Relaxed structures from a DFT study of these cases:
- Sn on Zn's site near the interface of amorphous Al2O3 on amorphous InGaZn4O7
- Sn on Zn's site with added H near the interface of amorphous Al2O3 on amorphous InGaZn4O7

They can include metastable forms and reference structures, such as a clean host or a free molecule. Learned potentials proposed many of the starting structures, and made any amorphous part.

A periodic cell (Al52Ga11HIn11O155SnZn43, charge +3), relaxed in r2SCAN:
274
Lattice="11 0 0 0 11 0 0 0 25.5228" pbc="T T T"
O 2.174 0.32 0.056
Al 3.606 1.358 0.09
Zn 3.565 4.395 0.052
Zn 0.536 1.311 0.212
O 5.526 3.91 0.181
O 8.545 7.735 0.196
Al 10.682 4.565 0.372
Zn 2.239 6.967 0.411
Zn 10.507 7.893 0.395
Zn 5.087 8.647 0.41
Ga 6.64 0.503 0.528
O 6.997 9.733 0.614
In 7.539 5.802 0.655
O 3.213 8.84 0.827
Zn 8.613 2.33 1.418
O 2.984 5.579 1.464
O 6.022 7.184 1.45
O 3.908 1.909 1.752
O 10.406 1.562 1.851
O 6.851 1.386 2.139
O 7.748 3.999 2.085
O 0.886 7.587 2.05
In 7.738 8.441 2.139
O 10.839 4.465 2.173
In 5.686 3.193 2.261
Zn 4.458 6.508 2.366
Zn 1.349 5.693 2.597
O 8.752 6.633 2.638
Zn 2.343 8.871 2.654
Zn 10.689 10.896 2.798
O 9.516 9.37 2.983
Ga 3.021 0.934 3.074
O 1.647 10.662 3.069
Zn 0.328 2.768 3.169
O 4.889 4.862 3.32
Zn 10.456 7.647 3.428
In 8.96 4.808 3.643
O 3.797 7.87 3.64
O 6.933 9.554 3.686
Zn 6.305 0.561 3.809
O 4.397 10.956 3.805
O 2.116 2.38 3.922
Zn 5.201 8.998 4.434
O 5.352 2.469 4.467
O 1.945 5.42 4.47
In 3.454 3.837 4.627
Ga 8.635 9.999 4.627
O 10.213 3.356 4.746
O 0.951 8.315 4.727
O 10.273 0.16 4.809
Zn 5.715 5.816 4.802
O 9.954 6.288 5.102
Zn 2.625 7.251 5.086
Zn 1.048 10.266 5.149
O 7.535 5.033 5.241
O 7.623 0.429 5.355
O 6.34 7.409 5.607
Zn 4.331 0.67 5.657
Zn 9.356 1.599 5.821
In 0.394 4.814 5.793
Ga 8.119 6.855 5.883
O 8.898 8.657 5.876
O 2.469 0.303 6.116
O 4.626 4.725 6.079
In 6.401 3.312 6.151
O 4.951 9.79 6.218
Zn 1.342 1.715 6.54
In 10.79 7.908 6.463
O 1.834 3.562 6.753
O 3.247 7.695 6.864
Zn 6.554 10.817 6.881
O 8.154 2.51 7.061
O 5.353 1.496 7.173
Zn 5.295 8.139 7.216
O 0.824 9.491 7.237
Zn 2.911 9.657 7.292
O 10.704 1.527 7.511
O 0.591 6.197 7.463
O 8.693 6.84 7.714
Zn 4.657 5.147 7.958
O 6.22 4.054 8.221
Zn 2.348 6.77 8.259
Zn 10.983 10.789 8.346
Zn 9.636 2.919 8.389
O 6.701 9.695 8.441
Zn 4.073 1.165 8.647
Zn 6.862 2.262 8.642
Ga 1.952 3.68 8.618
O 5.584 6.793 8.578
Zn 7.277 5.656 8.74
Zn 10.285 5.773 8.931
In 8.299 8.526 8.918
O 3.893 10.247 8.903
O 3.105 5.033 9.117
O 8.803 4.561 9.232
O 2.569 2.131 9.359
O 0.345 3.985 9.429
O 9.459 10.143 9.517
O 8.484 2.096 9.916
O 1.151 10.51 9.905
O 5.612 1.407 9.973
O 2.61 7.466 10.047
Zn 5.808 10.341 10.1
O 10.521 7.122 10.338
O 7.615 7.22 10.404
Zn 5.655 7.45 10.395
In 2.937 9.529 10.627
Ga 8.723 0.468 10.714
In 1.431 1.257 10.923
Ga 8.465 3.736 10.885
Zn 3.509 5.602 10.98
Ga 1.147 7.228 11.145
Zn 10.7 9.7 11.109
Zn 0.461 4.395 11.343
O 4.896 9.008 11.327
Ga 5.641 2.475 11.397
O 6.718 3.937 11.388
O 7.281 10.668 11.44
O 10.33 0.713 11.621
H 3.237 3.018 11.727
Zn 9.019 7.036 11.721
O 3.153 0.33 11.839
O 9.621 4.793 11.84
O 4.066 3.49 11.901
O 5.04 6.279 11.908
O 1.248 8.825 12.02
O 1.756 5.726 12.1
O 0.914 2.753 12.263
O 9.455 8.845 12.548
Zn 6.566 5.401 12.718
O 8.415 2.227 12.83
Zn 7.682 9.551 12.921
Zn 4.768 7.902 13.008
Ga 10.226 2.022 13.066
O 5.54 1.622 13.182
Al 3.947 0.439 13.359
O 8.089 6.355 13.546
Zn 0.062 8.683 13.625
Zn 9.674 5.254 13.747
O 3.037 7.515 13.878
Al 1.948 6.099 13.982
Ga 7.258 1.683 14.09
Sn 4.379 3.312 14.082
O 0.147 6.724 14.086
O 6.439 8.45 14.094
O 0.162 1.093 14.297
O 3.192 1.707 14.267
Zn 1.47 2.614 14.257
O 6.072 4.321 14.277
O 2.719 4.42 14.278
O 10.447 3.642 14.381
O 4.219 9.981 14.358
O 7.231 10.8 14.587
O 1.264 9.6 14.871
Al 7.636 7.364 14.97
Al 2.866 8.861 14.995
Al 5.805 9.824 15.289
Al 0.335 10.958 15.563
O 9.175 7.777 15.824
O 7.82 1.858 15.857
O 1.639 6.014 15.85
Al 0.008 6.803 15.941
O 9.687 10.374 16.005
Al 8.129 0.148 16.146
O 4.717 3.162 16.082
Al 10.686 3.781 16.111
Al 5.917 4.873 16.066
O 4.265 5.652 16.06
O 1.438 3.269 16.247
Al 2.733 4.605 16.202
O 6.728 6.492 16.162
O 10.063 5.417 16.53
O 5.356 0.158 16.575
O 3.228 8.364 16.63
O 6.563 8.99 16.686
O 0.889 0.597 17.01
O 7.401 4.229 16.972
Al 9.752 8.938 17.05
O 0.353 8.183 17.084
Al 4.878 1.776 17.172
O 9.823 2.904 17.288
Al 3.616 6.505 17.526
Al 1.616 2.018 17.557
Al 7.955 2.589 17.571
Al 8.614 5.346 17.604
Al 6.471 7.488 17.794
O 7.728 0.041 17.851
O 3.293 1.549 17.93
O 2.99 4.758 17.947
Al 1.932 8.629 17.875
Al 6.094 10.271 18.049
O 6.179 2.395 18.231
O 5.132 6.479 18.446
O 7.854 6.645 18.522
O 2.488 7.205 18.683
O 9.475 9.44 18.713
O 2.216 10.064 18.821
O 1.095 2.95 18.944
O 5.886 8.803 19.037
O 8.777 1.934 19.145
O 9.198 4.593 19.142
Al 10.207 3.075 19.16
O 5.103 0.176 19.347
Al 8.949 0.17 19.326
Al 3.333 0.361 19.27
Al 2.511 4.202 19.543
Al 5.767 3.119 19.774
O 3.959 3.123 20.102
O 6.502 4.71 20.093
O 1.133 5.306 20.105
Al 5.224 5.931 20.136
O 0.737 8.418 20.128
Al 10.006 8.517 20.11
Al 8.202 5.636 20.204
O 10.672 0.27 20.28
Al 2.023 6.971 20.38
Al 1.186 10.154 20.437
O 9.318 7.018 20.504
O 3.584 5.588 20.649
Al 5.013 8.655 20.598
O 7.744 10.791 20.603
O 2.446 0.435 20.799
Al 6.109 0.367 20.942
O 10.543 3.031 20.981
O 3.29 8.353 21.012
O 5.908 2.093 21.19
O 5.866 7.188 21.202
Al 0.576 4.367 21.463
Al 10.745 1.429 21.714
O 9.544 9.203 21.688
O 5.279 9.992 21.683
Al 4.232 2.647 21.87
O 2.207 3.752 22.052
O 8.39 5.553 22.065
O 1.832 6.643 22.174
Al 9.031 7.3 22.24
Al 8.397 10.472 22.276
O 0.959 10.071 22.363
Al 3.293 5.346 22.54
Al 2.354 0.319 22.6
O 9.228 1.122 22.551
O 3.964 1.147 22.778
O 4.717 4.101 22.82
Al 2.966 8.083 22.793
O 6.821 0.33 23.013
O 1.072 1.612 22.968
O 10.797 4.804 23.003
O 7.629 7.964 23.023
Al 5.972 7.24 23.11
O 4.213 6.843 23.174
O 10.44 7.499 23.32
O 7.553 3.382 23.412
Al 8.965 4.569 23.372
Al 10.621 9.325 23.396
Al 5.053 10.573 23.423
O 3.248 9.857 23.529
Al 7.892 1.665 23.572
Al 0.825 6.351 23.695
Al 1.65 3.258 23.803
O 8.961 9.951 23.94
Al 6.041 4.223 24.004
O 2.284 5.084 24.107
O 5.75 8.878 24.126
O 6.536 5.888 24.213
O 1.939 7.865 24.27
Al 7.694 8.893 24.589
O 3.042 2.733 24.765
O 5.035 0.424 25.124
O 0.406 3.149 25.141
O 0.298 9.557 25.106
Al 2.124 9.574 25.061
O 9.068 4.71 25.16
O 8.007 1.48 25.299
O 0.337 6.127 25.45

A periodic cell (Al52Ga11HIn11O155SnZn43, charge +3), relaxed in r2SCAN:
274
Lattice="11 0 0 0 11 0 0 0 25.5228" pbc="T T T"
O 2.173 0.329 0.031
Al 3.613 1.359 0.079
Zn 3.57 4.399 0.06
Zn 0.543 1.323 0.228
O 5.534 3.922 0.176
O 8.546 7.735 0.185
Al 10.68 4.571 0.377
Zn 2.232 6.981 0.422
Zn 10.505 7.897 0.419
Zn 5.086 8.647 0.411
Ga 6.637 0.5 0.528
O 6.989 9.727 0.607
In 7.539 5.798 0.659
O 3.21 8.849 0.82
Zn 8.614 2.319 1.419
O 6.022 7.184 1.441
O 2.987 5.588 1.458
O 3.935 1.897 1.735
O 10.409 1.561 1.852
O 6.861 1.381 2.133
O 7.755 3.994 2.08
O 0.889 7.588 2.056
In 7.743 8.439 2.135
O 10.844 4.468 2.173
In 5.694 3.194 2.268
Zn 4.463 6.51 2.371
Zn 1.357 5.687 2.601
O 8.751 6.624 2.619
Zn 2.347 8.882 2.659
Zn 10.704 10.894 2.802
O 9.529 9.364 2.969
Ga 3.039 0.943 3.068
O 1.661 10.674 3.06
Zn 0.34 2.765 3.174
O 4.891 4.867 3.321
Zn 10.466 7.65 3.449
In 8.968 4.807 3.64
O 3.803 7.882 3.629
O 6.946 9.561 3.674
Zn 6.321 0.576 3.818
O 4.41 10.963 3.806
O 2.146 2.405 3.872
O 5.39 2.48 4.446
Zn 5.218 8.998 4.422
O 1.957 5.425 4.468
In 3.462 3.836 4.643
Ga 8.649 9.998 4.619
O 10.216 3.353 4.738
O 0.961 8.335 4.741
O 10.284 0.152 4.804
Zn 5.733 5.799 4.806
O 9.973 6.29 5.089
Zn 2.629 7.257 5.074
O 7.555 5.028 5.247
Zn 1.055 10.289 5.169
O 7.646 0.428 5.347
O 6.362 7.404 5.581
Zn 4.345 0.646 5.66
Zn 9.391 1.593 5.83
In 0.404 4.802 5.784
Ga 8.138 6.853 5.884
O 8.919 8.649 5.859
O 2.487 0.295 6.132
O 4.646 4.711 6.091
In 6.426 3.299 6.155
O 4.991 9.783 6.212
In 10.807 7.909 6.482
O 1.851 3.569 6.747
Zn 1.424 1.684 6.75
O 3.269 7.689 6.843
Zn 6.593 10.811 6.88
O 5.39 1.495 7.139
O 8.177 2.499 7.065
Zn 5.307 8.122 7.182
O 0.84 9.486 7.275
Zn 2.923 9.638 7.304
O 10.705 1.499 7.54
O 0.619 6.181 7.454
O 8.719 6.841 7.717
Zn 4.681 5.139 7.973
O 6.243 4.045 8.229
Zn 2.382 6.766 8.252
Zn 9.656 2.9 8.402
Zn 0 10.771 8.405
O 5.62 6.792 8.54
O 6.747 9.729 8.458
Zn 4.124 1.167 8.607
Ga 1.984 3.73 8.612
Zn 6.897 2.259 8.658
Zn 7.309 5.639 8.755
Zn 10.313 5.754 8.925
O 3.92 10.259 8.89
In 8.299 8.507 8.95
O 2.535 2.082 9.18
O 8.836 4.534 9.238
O 3.15 5.038 9.173
O 0.392 3.988 9.458
O 9.493 10.095 9.56
O 8.513 2.068 9.923
O 5.617 1.423 9.967
O 2.59 7.567 9.964
O 1.177 10.599 9.972
Zn 5.82 10.353 10.102
O 10.559 7.085 10.336
O 7.596 7.183 10.415
Zn 5.594 7.401 10.361
In 2.946 9.56 10.609
Ga 8.733 0.434 10.719
In 1.58 1.368 10.931
Ga 8.471 3.703 10.898
Zn 3.558 5.233 11.141
Ga 1.208 7.221 11.094
Zn 10.766 9.737 11.167
O 4.902 8.997 11.3
Ga 5.519 2.549 11.353
O 6.722 3.936 11.354
Zn 0.455 4.412 11.365
O 7.282 10.653 11.452
O 10.307 0.663 11.668
Zn 9.05 6.992 11.687
O 9.607 4.814 11.836
O 3.181 0.319 11.867
O 4.019 3.443 11.949
O 5.015 6.269 11.903
O 1.771 5.734 12.113
O 1.292 8.781 12.054
O 0.851 2.746 12.279
O 9.462 8.793 12.547
Zn 6.569 5.398 12.667
O 8.421 2.275 12.832
Zn 4.769 7.921 12.947
Zn 7.695 9.502 12.895
Ga 10.217 1.971 13.054
O 5.533 1.6 13.197
Al 3.961 0.459 13.387
O 8.072 6.33 13.56
Zn 0.06 8.65 13.616
Zn 9.628 5.212 13.752
Ga 7.247 1.651 14.036
Sn 4.348 3.317 13.969
Al 1.898 6.083 13.971
O 3.133 7.42 14.01
O 0.138 6.706 14.117
O 6.427 8.437 14.09
Zn 1.47 2.586 14.23
O 0.144 1.094 14.336
O 3.202 1.696 14.348
O 2.703 4.439 14.312
O 6.028 4.361 14.258
O 10.448 3.643 14.39
O 4.208 9.967 14.368
O 7.242 10.78 14.569
O 1.262 9.572 14.875
Al 7.61 7.34 14.963
Al 2.867 8.86 15.015
H 4.139 6.387 15.249
Al 5.812 9.83 15.267
Al 0.324 10.927 15.567
O 7.804 1.86 15.822
O 1.64 6.011 15.887
O 9.134 7.734 15.855
Al 5.987 4.798 16.027
O 4.23 5.766 15.999
Al 10.996 6.784 15.962
O 9.67 10.346 15.989
Al 8.129 0.155 16.118
O 4.667 3.285 16.081
Al 10.66 3.748 16.112
O 6.65 6.479 16.138
Al 2.668 4.549 16.192
O 1.409 3.232 16.252
O 5.351 0.19 16.548
O 10.079 5.39 16.564
O 3.194 8.336 16.662
O 6.538 8.996 16.68
O 7.439 4.218 16.95
O 0.867 0.545 17.032
Al 9.711 8.923 17.049
Al 4.848 1.82 17.116
O 0.32 8.183 17.089
O 9.815 2.862 17.298
Al 1.585 1.98 17.558
Al 7.946 2.553 17.558
Al 8.63 5.34 17.623
Al 3.528 6.549 17.567
O 7.718 0.071 17.828
Al 6.437 7.489 17.78
O 3.28 1.555 17.903
O 3.025 4.781 17.905
Al 1.875 8.65 17.904
Al 6.077 10.294 18.035
O 6.152 2.418 18.189
O 5.085 6.476 18.413
O 7.82 6.634 18.499
O 2.411 7.212 18.705
O 9.442 9.448 18.706
O 2.224 10.076 18.831
O 1.095 2.96 18.926
O 5.851 8.809 19.015
O 8.742 1.946 19.163
Al 10.193 3.069 19.168
O 9.197 4.598 19.156
O 5.103 0.191 19.344
Al 8.933 0.179 19.323
Al 3.336 0.384 19.27
Al 2.51 4.21 19.517
Al 5.756 3.117 19.752
O 3.946 3.126 20.075
O 6.487 4.714 20.069
O 1.129 5.298 20.101
Al 5.211 5.936 20.117
O 0.715 8.44 20.12
Al 9.983 8.537 20.106
Al 8.185 5.638 20.207
O 10.661 0.279 20.266
Al 1.994 6.976 20.401
Al 1.177 10.172 20.44
O 9.282 7.039 20.485
O 3.572 5.589 20.628
Al 4.997 8.662 20.589
O 7.731 10.786 20.595
O 2.435 0.459 20.795
Al 6.103 0.376 20.953
O 10.55 3.021 20.976
O 3.273 8.353 21.008
O 5.894 2.104 21.173
O 5.857 7.191 21.179
Al 0.585 4.354 21.463
Al 10.742 1.423 21.719
O 9.539 9.213 21.687
O 5.264 9.994 21.675
Al 4.212 2.66 21.858
O 2.222 3.746 22.048
O 8.396 5.554 22.057
O 1.826 6.64 22.175
Al 9.026 7.304 22.231
Al 8.387 10.472 22.272
O 0.942 10.094 22.357
O 9.22 1.121 22.543
Al 3.293 5.346 22.538
Al 2.349 0.332 22.602
O 3.96 1.155 22.768
O 4.72 4.11 22.806
Al 2.967 8.086 22.794
O 6.811 0.339 22.988
O 1.068 1.625 22.969
O 10.801 4.798 22.996
O 7.622 7.972 23.007
Al 5.97 7.243 23.102
O 4.212 6.843 23.157
O 10.441 7.5 23.302
O 7.552 3.386 23.402
Al 8.966 4.57 23.371
Al 10.612 9.328 23.398
Al 5.046 10.571 23.418
O 3.24 9.861 23.518
Al 7.886 1.668 23.567
Al 0.822 6.353 23.699
Al 1.653 3.265 23.81
O 8.95 9.954 23.936
Al 6.041 4.229 23.997
O 2.283 5.087 24.101
O 5.742 8.878 24.116
O 6.54 5.894 24.198
O 1.94 7.866 24.266
Al 7.689 8.889 24.587
O 3.052 2.742 24.76
O 5.038 0.422 25.109
O 0.413 3.158 25.147
O 0.295 9.553 25.102
Al 2.119 9.579 25.058
O 9.07 4.713 25.154
O 8.001 1.478 25.29
O 0.333 6.133 25.448

A periodic cell (Al52Ga11HIn11O155SnZn43, charge +1), relaxed in r2SCAN:
274
Lattice="11 0 0 0 11 0 0 0 25.5228" pbc="T T T"
Al 3.631 1.365 0.044
Zn 3.575 4.407 0.045
Zn 0.559 1.341 0.192
O 5.534 3.926 0.177
O 8.552 7.749 0.171
Al 10.687 4.584 0.351
Zn 2.244 6.981 0.387
Zn 10.509 7.906 0.425
Zn 5.088 8.643 0.393
Ga 6.646 0.504 0.52
O 6.997 9.732 0.594
In 7.552 5.813 0.671
O 3.209 8.853 0.794
Zn 8.618 2.317 1.413
O 2.99 5.603 1.439
O 6.01 7.199 1.437
O 3.956 1.888 1.7
O 10.421 1.56 1.819
O 6.879 1.373 2.123
O 7.753 3.986 2.066
O 10.848 4.471 2.141
O 0.875 7.604 2.075
In 7.742 8.449 2.129
In 5.698 3.196 2.278
Zn 4.459 6.515 2.38
Zn 1.352 5.697 2.573
O 8.703 6.602 2.568
Zn 2.356 8.899 2.626
Zn 10.697 10.896 2.778
Ga 3.047 0.955 3.036
O 9.534 9.355 2.965
O 1.662 10.686 3.021
Zn 0.331 2.773 3.159
O 4.864 4.873 3.322
Zn 10.478 7.665 3.494
In 8.944 4.812 3.631
O 3.792 7.908 3.61
O 6.954 9.579 3.667
Zn 6.322 0.612 3.837
O 2.157 2.43 3.795
O 4.406 10.975 3.788
O 5.467 2.496 4.389
O 1.943 5.463 4.438
Zn 5.242 8.975 4.422
Ga 8.653 10.005 4.62
O 10.194 3.362 4.701
In 3.418 3.844 4.664
O 10.283 0.16 4.783
Zn 5.737 5.761 4.817
O 0.933 8.377 4.808
O 9.949 6.317 5.037
Zn 2.61 7.288 5.056
Zn 1.049 10.33 5.135
O 7.559 5.01 5.261
O 7.67 0.439 5.353
O 6.361 7.39 5.555
Zn 4.311 0.579 5.655
In 0.369 4.826 5.737
Zn 9.426 1.579 5.892
Ga 8.131 6.846 5.904
O 8.912 8.649 5.857
O 2.453 0.254 6.115
O 4.656 4.663 6.083
In 6.451 3.25 6.167
O 5.018 9.772 6.192
O 1.83 3.584 6.625
In 10.782 7.958 6.558
O 3.278 7.708 6.808
Zn 6.622 10.803 6.882
O 5.405 1.471 7.033
Zn 1.509 1.644 6.956
O 8.206 2.487 7.129
Zn 5.35 8.144 7.205
Zn 2.888 9.619 7.322
O 0.567 6.167 7.421
O 0.837 9.468 7.448
O 10.703 1.472 7.565
O 8.712 6.813 7.729
Zn 4.7 5.147 7.949
O 6.249 4.038 8.219
Zn 2.336 6.809 8.195
O 6.727 9.625 8.399
Zn 9.715 2.857 8.522
Ga 1.996 3.817 8.486
O 5.615 6.776 8.523
Zn 4.237 1.19 8.556
Zn 0.052 10.813 8.563
O 2.522 2.065 8.785
Zn 6.997 2.332 8.756
Zn 7.314 5.591 8.85
Zn 10.251 5.703 8.919
O 3.845 10.3 8.899
O 3.12 5.129 9.068
In 8.288 8.458 9.053
O 0.432 3.988 9.418
O 8.815 4.439 9.371
O 9.506 10.057 9.596
O 5.7 1.389 9.915
O 2.412 7.67 9.865
O 8.584 1.998 10.046
Zn 5.665 10.233 10.038
O 1.112 10.914 10.222
O 10.464 7.083 10.27
O 7.539 7.059 10.405
Zn 5.533 7.314 10.369
In 2.822 9.593 10.636
Ga 8.533 0.292 10.69
In 2.063 1.676 10.864
Ga 1.112 7.213 11.043
Ga 8.43 3.624 11.107
Zn 3.517 5.131 11.092
O 3.619 3.16 11.239
O 4.745 8.861 11.237
Ga 5.356 2.48 11.346
Zn 10.742 9.809 11.293
O 7.157 10.323 11.302
O 6.612 3.866 11.384
Zn 0.372 4.388 11.366
O 3.445 0.334 11.731
Zn 8.987 6.925 11.706
O 9.575 4.903 11.889
O 4.973 6.161 11.912
O 1.195 8.759 12.036
O 9.708 0.22 12.107
O 0.619 2.596 12.111
O 1.722 5.733 12.059
O 9.394 8.583 12.684
Zn 6.523 5.297 12.753
O 8.459 2.525 12.864
Ga 10.124 1.749 12.981
Zn 4.793 7.881 12.955
Zn 7.793 9.66 12.996
O 5.572 1.615 13.134
Al 4.107 0.509 13.305
O 7.979 6.266 13.62
Zn 0.013 8.572 13.706
Zn 9.596 5.265 13.839
Sn 4.38 3.781 13.861
O 3.074 7.518 13.892
Al 1.979 6.119 13.952
O 2.924 1.553 14.104
Zn 1.281 2.802 14.101
O 6.392 8.445 14.079
Ga 7.167 2.262 14.154
O 2.428 4.425 14.331
O 0.3 6.69 14.343
O 4.241 10.038 14.31
O 0.055 1.255 14.428
O 10.516 3.828 14.52
O 6.51 4.002 14.573
O 7.229 10.8 14.584
O 1.257 9.652 14.79
Al 7.622 7.423 14.943
Al 2.881 8.948 14.919
H 3.269 1.819 14.998
Al 5.818 9.847 15.243
Al 0.354 10.992 15.541
O 7.875 1.914 15.849
O 4.119 2.844 15.844
O 9.086 7.82 15.861
Al 8.153 0.196 16.039
O 4.446 5.331 15.99
O 9.713 10.401 15.979
Al 6.194 4.926 16.099
Al 10.73 3.797 16.225
Al 2.87 4.298 16.229
O 2.003 6.05 16.152
O 6.738 6.569 16.172
Al 0.352 6.713 16.158
O 1.412 3.201 16.357
O 5.307 0.184 16.56
O 3.254 8.481 16.559
O 6.488 9.017 16.687
O 10.268 5.469 16.776
O 0.922 0.499 17.046
Al 9.776 8.951 16.996
Al 4.753 1.772 17.103
O 7.561 4.294 17.078
O 0.408 8.236 17.092
O 9.845 2.899 17.375
Al 3.497 6.376 17.39
Al 1.556 1.954 17.637
Al 7.971 2.585 17.561
Al 8.748 5.423 17.727
O 7.733 0.093 17.782
Al 6.435 7.523 17.77
Al 2.026 8.681 17.831
O 3.25 1.537 18.009
O 3.113 4.619 17.986
Al 6.09 10.297 17.993
O 6.072 2.511 18.074
O 5.057 6.51 18.343
O 7.803 6.658 18.565
O 2.489 7.201 18.624
O 9.484 9.455 18.681
O 2.278 10.046 18.874
O 1.07 2.909 19.031
O 5.89 8.837 19.032
O 8.703 1.957 19.187
Al 10.169 3.08 19.224
O 5.148 0.219 19.34
Al 8.937 0.176 19.276
Al 3.372 0.36 19.317
O 9.222 4.633 19.263
Al 2.512 4.157 19.573
Al 5.734 3.119 19.699
O 6.452 4.713 20.049
Al 5.183 5.948 20.03
O 1.128 5.315 20.066
O 0.737 8.423 20.148
Al 10.007 8.537 20.087
O 3.956 3.082 20.151
Al 8.135 5.676 20.232
O 10.688 0.29 20.263
Al 2.024 6.975 20.328
Al 1.2 10.155 20.44
O 9.304 7.045 20.5
O 3.576 5.577 20.623
Al 5.025 8.655 20.573
O 7.772 10.773 20.581
O 2.46 0.433 20.826
Al 6.147 0.362 20.916
O 10.509 3.046 21.036
O 3.304 8.347 20.985
O 5.975 2.102 21.133
O 5.863 7.166 21.149
Al 0.542 4.414 21.442
Al 10.765 1.431 21.714
O 9.565 9.22 21.681
O 5.294 9.993 21.658
Al 4.344 2.624 21.87
O 2.157 3.807 22.034
O 8.347 5.595 22.075
O 1.832 6.654 22.143
Al 9.038 7.332 22.228
Al 8.415 10.477 22.259
O 0.956 10.097 22.377
O 9.247 1.119 22.549
Al 3.286 5.344 22.506
Al 2.37 0.333 22.611
O 4.005 1.147 22.774
O 4.725 4.095 22.821
Al 2.972 8.078 22.758
O 6.834 0.34 22.976
O 1.097 1.629 22.963
O 10.769 4.87 22.981
O 7.62 7.997 22.986
O 4.22 6.839 23.14
Al 5.979 7.235 23.073
O 10.44 7.521 23.316
O 7.556 3.394 23.401
Al 8.954 4.601 23.361
Al 10.624 9.338 23.399
Al 5.071 10.563 23.399
O 3.263 9.856 23.499
Al 7.904 1.674 23.553
Al 0.824 6.373 23.674
Al 1.666 3.28 23.774
O 8.962 9.958 23.932
Al 6.048 4.243 24.007
O 2.291 5.104 24.093
O 5.749 8.877 24.105
O 6.542 5.908 24.206
O 1.946 7.876 24.239
Al 7.692 8.897 24.572
O 3.054 2.752 24.742
Al 2.128 9.582 25.027
O 5.055 0.419 25.092
O 0.413 3.175 25.105
O 9.071 4.73 25.145
O 0.305 9.558 25.109
O 8.009 1.482 25.277
O 0.347 6.151 25.438
O 2.187 0.338 25.504
